Relaxed crystal structures

Th2SiCl2 (P-3m1), relaxed in r2SCAN+D4:
{"group": "P-3m1", "cell": {"a": 4.174, "c": 9.419}, "sites": [["Th", "2d", "1/3", "2/3", 0.1685], ["Si", "1a", 0, 0, 0], ["Cl", "2d", "1/3", "2/3", 0.6471]]}

Ac4Ir2I (R-3m), relaxed in r2SCAN+D4:
{"group": "R-3m", "cell": {"a": 4.367, "c": 45.927}, "sites": [["Ac", "6c", 0, 0, 0.1258], ["Ac", "6c", 0, 0, 0.2751], ["Ir", "6c", 0, 0, 0.4259], ["I", "3a", 0, 0, 0]]}

TiGeTe4 (Cmc21), relaxed in r2SCAN+D4:
{"group": "Cmc2_1", "cell": {"a": 3.91, "b": 16.167, "c": 10.871}, "sites": [["Ti", "4a", 0, 0.1552, 0], ["Ge", "4a", 0, 0.2694, 0.1841], ["Te", "4a", 0, 0.1219, 0.7268], ["Te", "4a", 0, 0.2261, 0.424], ["Te", "4a", 0, 0.3946, 0.6847], ["Te", "4a", 0, 0.4732, 0.4655]]}

YTe3 (Cmcm), relaxed in r2SCAN+D4:
{"group": "Cmcm", "cell": {"a": 4.276, "b": 25.888, "c": 4.364}, "sites": [["Y", "4c", 0, 0.1706, 0.25], ["Te", "4c", 0, 0.294, 0.25], ["Te", "4c", 0, 0.5735, 0.25], ["Te", "4c", 0, 0.9264, 0.25]]}

Y3Zr2N4 (P-3m1), relaxed in r2SCAN+D4:
{"group": "P-3m1", "cell": {"a": 3.352, "c": 13.971}, "sites": [["Y", "1a", 0, 0, 0], ["Y", "2d", "1/3", "2/3", 0.3858], ["Zr", "2d", "1/3", "2/3", 0.8037], ["N", "2c", 0, 0, 0.2847], ["N", "2d", "1/3", "2/3", 0.1033]]}

YSe3 (Cmcm), relaxed in r2SCAN+D4:
{"group": "Cmcm", "cell": {"a": 3.893, "b": 24.45, "c": 3.899}, "sites": [["Y", "4c", 0, 0.1705, 0.25], ["Se", "4c", 0, 0.2944, 0.25], ["Se", "4c", 0, 0.5733, 0.25], ["Se", "4c", 0, 0.9268, 0.25]]}

TiGeTe4 (P2/m), relaxed in r2SCAN+D4:
{"group": "P2/m", "cell": {"a": 7.138, "b": 3.721, "c": 6.467, "beta": 91.63}, "sites": [["Ti", "1a", 0, 0, 0], ["Ge", "1e", 0.5, 0.5, 0], ["Te", "2m", 0.322, 0, 0.25], ["Te", "2n", 0.1606, 0.5, 0.7451]]}
